Relaxed surfaces of BSe (P-62c)

Miller indices refer to the conventional cell with roughly a = 8.6 Å, c = 14.8 Å. A slab's termination, or an adsorbate's site, needn't be the most stable one. Unless it was free, the lattice is the bulk crystal's, which may come from another functional.

A (0001) slab (28 B and 28 Se atoms), relaxed in r2SCAN+rVV10:
56
Lattice="8.5609 0 0 -4.2805 7.414 0 0 0 24.8978" pbc="T T F"
Se 4.891 0.706 6.942
Se -0.611 1.766 6.943
Se 2.446 2.825 6.942
Se 5.504 3.883 6.942
Se 0 4.943 6.944
Se 3.056 6.002 6.943
Se -2.445 7.06 6.943
B 6.726 0.354 7.878
B 1.224 1.412 7.878
B 4.28 2.471 7.879
B -1.223 3.532 7.881
B 1.834 4.589 7.881
B 4.891 5.648 7.878
B -0.61 6.708 7.881
B 6.726 0.355 9.587
B 1.225 1.412 9.587
B 4.28 2.471 9.589
B -1.223 3.532 9.591
B 1.833 4.589 9.591
B 4.89 5.647 9.587
B -0.61 6.707 9.591
Se 4.892 0.709 10.528
Se -0.608 1.766 10.523
Se 2.448 2.823 10.528
Se 5.501 3.883 10.528
Se 0 4.943 10.531
Se 3.055 6.004 10.523
Se -2.447 7.057 10.523
Se 1.834 0.357 14.375
Se 7.335 1.41 14.375
Se 4.28 2.471 14.367
Se 1.221 3.531 14.37
Se -1.832 4.591 14.37
Se 3.673 5.648 14.375
Se 0.612 6.705 14.37
B 3.67 0.707 15.307
B 0.61 1.767 15.31
B 6.114 2.825 15.307
B 3.057 3.882 15.307
B 0 4.943 15.309
B -3.055 6.002 15.31
B 2.445 7.059 15.31
B 3.67 0.706 17.017
B 0.611 1.766 17.02
B 6.114 2.825 17.017
B 3.057 3.882 17.017
B 0 4.943 17.018
B -3.056 6.002 17.02
B 2.445 7.06 17.02
Se 1.835 0.354 17.955
Se 7.337 1.412 17.955
Se 4.28 2.471 17.954
Se 1.223 3.531 17.955
Se -1.834 4.589 17.955
Se 3.669 5.648 17.955
Se 0.611 6.708 17.955
